Relaxed structures: Pm-3m ScPt3(110) on Fm-3m RbBr(110)

3 cells of ScPt3(110) on 2 of RbBr(110), with [1-11] along [001]; the film is strained by −0.4% and −0.4% in the plane and +0.6% along its normal. The learned potential PET-MAD placed the film on the substrate, for up to three pairs of terminations. DFT then relaxed up to 6 Å on each side of the interface, with the rest of the substrate held and the rest of the film rigid, and the same atoms of each slab alone.

The interface (16 Br, 45 Pt, 16 Rb and 15 Sc atoms), relaxed in r2SCAN+rVV10:
92
Lattice="0 6.8565 0 -9.6966 0 0 0 0 44.8" pbc="T T F"
Rb -7.28 3.425 6.545
Rb -2.432 3.425 6.545
Br -7.259 6.854 6.53
Br -2.41 6.854 6.53
Rb -9.69 0.003 8.859
Rb -4.841 0.003 8.859
Br -4.853 3.432 8.852
Br -0.005 3.432 8.852
Br -7.272 0 11.322
Br -2.424 0 11.322
Rb -7.272 3.428 11.322
Rb -2.424 3.428 11.322
Rb -4.848 0 13.746
Rb 0 0 13.746
Br -4.848 3.428 13.746
Br 0 3.428 13.746
Br -7.272 0 16.17
Br -2.424 0 16.17
Rb -7.272 3.428 16.17
Rb -2.424 3.428 16.17
Rb -4.848 0 18.595
Rb 0 0 18.595
Br -4.848 3.428 18.595
Br 0 3.428 18.595
Br -2.44 6.82 20.948
Rb -2.408 3.393 21.026
Br -7.216 6.851 20.962
Rb -7.247 3.422 21.057
Rb -9.669 6.795 23.238
Rb -4.791 0.014 23.402
Br -9.676 3.365 23.456
Br -4.785 3.447 23.476
Pt -7.155 0.078 25.842
Pt -2.238 0.092 25.845
Pt -5.51 2.411 25.799
Pt -0.633 2.37 25.834
Pt -3.852 4.625 25.807
Pt -8.717 4.657 25.842
Sc -9.534 0.082 27.124
Sc -3.062 2.354 27.094
Sc -6.302 4.676 27.096
Pt -4.688 0.09 27.151
Pt -7.906 2.369 27.211
Pt -1.455 4.655 27.201
Pt -5.478 2.369 28.547
Pt -0.656 2.353 28.547
Pt -7.091 0.097 28.596
Pt -2.273 0.073 28.597
Pt -8.715 4.665 28.562
Pt -3.88 4.66 28.556
Pt -9.528 0.086 29.963
Sc -4.681 0.087 29.952
Sc -7.915 2.38 29.957
Pt -3.07 2.37 29.956
Sc -1.447 4.646 29.956
Pt -6.292 4.657 29.956
Pt -7.105 0.086 31.348
Pt -2.256 0.086 31.348
Pt -5.489 2.372 31.348
Pt -0.64 2.372 31.348
Pt -8.721 4.657 31.348
Pt -3.873 4.657 31.348
Sc -9.529 0.086 32.761
Pt -4.681 0.086 32.761
Pt -7.913 2.372 32.761
Sc -3.064 2.372 32.761
Sc -6.297 4.657 32.761
Pt -1.448 4.657 32.761
Pt -7.108 0.083 34.151
Pt -2.252 0.091 34.151
Pt -5.484 2.377 34.151
Pt -0.643 2.368 34.151
Pt -8.717 4.662 34.151
Pt -3.875 4.654 34.151
Sc -4.681 0.087 35.54
Sc -7.914 2.373 35.54
Sc -1.449 4.658 35.54
Pt -9.527 0.088 35.592
Pt -3.062 2.374 35.592
Pt -6.295 4.659 35.592
Pt -7.115 0.071 37.059
Pt -2.245 0.103 37.057
Pt -5.477 2.389 37.057
Pt -0.651 2.356 37.059
Pt -3.883 4.642 37.059
Pt -8.709 4.674 37.057
Pt -4.679 0.085 38.193
Pt -7.911 2.371 38.193
Pt -1.447 4.656 38.193
Sc -9.528 0.087 38.285
Sc -3.064 2.373 38.285
Sc -6.296 4.658 38.285

The strained slab of Pm-3m ScPt3(110) alone (45 Pt and 15 Sc atoms), relaxed in r2SCAN+rVV10:
60
Lattice="0 6.8565 0 -9.6966 0 0 0 0 25.6" pbc="T T F"
Pt -7.098 0.07 6.577
Pt -2.231 0.109 6.578
Pt -5.463 2.394 6.578
Pt -0.634 2.356 6.577
Pt -3.866 4.641 6.577
Pt -8.695 4.68 6.578
Sc -9.514 0.088 7.825
Sc -3.049 2.374 7.825
Sc -6.281 4.66 7.825
Pt -4.665 0.088 7.909
Pt -7.898 2.374 7.909
Pt -1.433 4.659 7.909
Pt -7.089 0.093 9.306
Pt -2.243 0.083 9.306
Pt -5.475 2.369 9.306
Pt -0.624 2.378 9.306
Pt -8.708 4.654 9.306
Pt -3.857 4.664 9.306
Pt -9.515 0.087 10.691
Sc -4.667 0.087 10.693
Sc -7.899 2.373 10.693
Pt -3.051 2.373 10.691
Pt -6.283 4.658 10.691
Sc -1.434 4.658 10.693
Pt -7.091 0.087 12.077
Pt -2.243 0.087 12.077
Pt -5.475 2.373 12.077
Pt -0.627 2.373 12.077
Pt -8.707 4.658 12.077
Pt -3.859 4.658 12.077
Sc -9.515 0.087 13.491
Pt -4.667 0.087 13.491
Pt -7.899 2.373 13.491
Sc -3.051 2.373 13.491
Sc -6.283 4.658 13.491
Pt -1.435 4.658 13.491
Pt -7.094 0.084 14.88
Pt -2.239 0.092 14.88
Pt -5.471 2.377 14.88
Pt -0.63 2.369 14.88
Pt -8.703 4.663 14.88
Pt -3.862 4.655 14.88
Pt -9.513 0.089 16.321
Sc -4.668 0.088 16.269
Sc -7.9 2.373 16.269
Pt -3.049 2.375 16.321
Pt -6.281 4.66 16.321
Sc -1.436 4.659 16.269
Pt -7.102 0.072 17.788
Pt -2.232 0.104 17.786
Pt -5.464 2.39 17.786
Pt -0.637 2.357 17.788
Pt -3.87 4.643 17.788
Pt -8.696 4.675 17.786
Pt -4.665 0.086 18.922
Pt -7.898 2.372 18.922
Pt -1.433 4.657 18.922
Sc -9.515 0.088 19.015
Sc -3.051 2.374 19.015
Sc -6.283 4.659 19.015

The interface (16 Br, 45 Pt, 16 Rb and 15 Sc atoms), relaxed in r2SCAN+rVV10:
92
Lattice="0 6.8565 0 -9.6966 0 0 0 0 46.08" pbc="T T F"
Rb -7.28 3.425 7.08
Rb -2.432 3.425 7.08
Br -7.259 6.854 7.065
Br -2.41 6.854 7.065
Rb -9.69 0.003 9.394
Rb -4.841 0.003 9.394
Br -4.853 3.432 9.387
Br -0.005 3.432 9.387
Br -7.272 0 11.857
Br -2.424 0 11.857
Rb -7.272 3.428 11.857
Rb -2.424 3.428 11.857
Rb -4.848 0 14.281
Rb 0 0 14.281
Br -4.848 3.428 14.281
Br 0 3.428 14.281
Br -7.272 0 16.705
Br -2.424 0 16.705
Rb -7.272 3.428 16.705
Rb -2.424 3.428 16.705
Rb -4.848 0 19.129
Rb 0 0 19.129
Br -4.848 3.428 19.129
Br 0 3.428 19.129
Br -7.269 0.043 21.338
Rb -7.268 3.47 21.333
Br -2.416 0.032 21.79
Rb -2.412 3.459 21.843
Br -5.241 2.59 23.812
Br -9.273 4.39 23.816
Rb -9.223 0.942 23.938
Rb -5.301 6.038 23.943
Sc -5.614 2.387 26.498
Sc -8.886 4.614 26.499
Sc -2.403 0.073 26.642
Pt -7.25 0.074 26.687
Pt -0.816 2.334 26.711
Pt -3.988 4.669 26.711
Pt -9.677 0.028 27.791
Pt -4.823 0.12 27.793
Pt -8.045 2.381 27.783
Pt -3.234 2.352 27.83
Pt -6.454 4.622 27.782
Pt -1.569 4.652 27.83
Sc -7.25 0.074 29.342
Pt -2.401 0.074 29.31
Sc -0.777 2.349 29.345
Pt -5.641 2.364 29.285
Pt -8.859 4.641 29.284
Sc -4.026 4.657 29.346
Pt -9.675 0.066 30.716
Pt -4.824 0.083 30.716
Pt -8.049 2.364 30.712
Pt -3.221 2.361 30.719
Pt -6.45 4.641 30.712
Pt -1.581 4.644 30.719
Pt -7.25 0.074 32.124
Sc -2.401 0.074 32.124
Sc -5.633 2.36 32.124
Pt -0.785 2.36 32.124
Sc -8.866 4.645 32.124
Pt -4.017 4.645 32.124
Pt -9.674 0.074 33.537
Pt -4.825 0.074 33.537
Pt -8.057 2.36 33.537
Pt -3.209 2.36 33.537
Pt -6.441 4.645 33.537
Pt -1.593 4.645 33.537
Sc -7.246 0.074 34.922
Pt -2.399 0.075 34.922
Pt -5.632 2.361 34.922
Sc -0.782 2.36 34.922
Pt -8.864 4.646 34.922
Sc -4.014 4.645 34.922
Pt -9.668 0.077 36.299
Pt -4.824 0.073 36.3
Pt -8.056 2.359 36.3
Pt -3.203 2.363 36.299
Pt -6.435 4.648 36.299
Pt -1.592 4.644 36.3
Pt -7.243 0.077 37.711
Pt -0.779 2.363 37.711
Pt -4.011 4.648 37.711
Sc -2.394 0.077 37.777
Sc -5.626 2.363 37.777
Sc -8.858 4.648 37.777
Pt -9.681 0.058 39.03
Pt -4.802 0.1 39.03
Pt -3.216 2.344 39.03
Pt -8.034 2.386 39.03
Pt -6.449 4.63 39.03
Pt -1.57 4.671 39.03

The strained slab of Pm-3m ScPt3(110) alone (45 Pt and 15 Sc atoms), relaxed in r2SCAN+rVV10:
60
Lattice="0 6.8565 0 -9.6966 0 0 0 0 25.6" pbc="T T F"
Sc -2.398 0.077 6.584
Sc -5.63 2.363 6.583
Sc -8.863 4.648 6.584
Pt -7.247 0.077 6.674
Pt -0.782 2.363 6.673
Pt -4.014 4.649 6.673
Pt -9.681 0.056 7.791
Pt -4.812 0.098 7.792
Pt -3.217 2.342 7.792
Pt -8.045 2.384 7.792
Pt -6.449 4.627 7.791
Pt -1.58 4.669 7.792
Sc -7.246 0.077 9.32
Pt -2.398 0.078 9.283
Pt -5.631 2.363 9.282
Sc -0.782 2.362 9.32
Pt -8.863 4.649 9.282
Sc -4.015 4.648 9.319
Pt -9.677 0.074 10.704
Pt -4.816 0.08 10.704
Pt -8.048 2.365 10.704
Pt -3.213 2.36 10.704
Pt -6.445 4.645 10.704
Pt -1.584 4.651 10.704
Pt -7.247 0.077 12.109
Sc -2.398 0.077 12.109
Sc -5.631 2.362 12.109
Pt -0.782 2.362 12.109
Sc -8.863 4.648 12.109
Pt -4.014 4.648 12.109
Pt -9.671 0.077 13.522
Pt -4.822 0.077 13.522
Pt -8.055 2.362 13.522
Pt -3.206 2.362 13.522
Pt -6.439 4.648 13.522
Pt -1.59 4.648 13.522
Sc -7.244 0.077 14.908
Pt -2.397 0.078 14.908
Pt -5.629 2.363 14.908
Sc -0.779 2.362 14.908
Pt -8.861 4.649 14.908
Sc -4.011 4.648 14.908
Pt -9.665 0.08 16.285
Pt -4.821 0.076 16.285
Pt -8.053 2.361 16.285
Pt -3.2 2.365 16.285
Pt -1.589 4.647 16.285
Pt -6.433 4.651 16.285
Pt -7.24 0.08 17.696
Pt -0.776 2.365 17.696
Pt -4.008 4.651 17.696
Sc -2.391 0.08 17.762
Sc -5.623 2.365 17.762
Sc -8.856 4.651 17.762
Pt -9.678 0.061 19.016
Pt -4.799 0.103 19.016
Pt -3.214 2.346 19.016
Pt -8.032 2.388 19.016
Pt -6.446 4.632 19.016
Pt -1.567 4.674 19.016
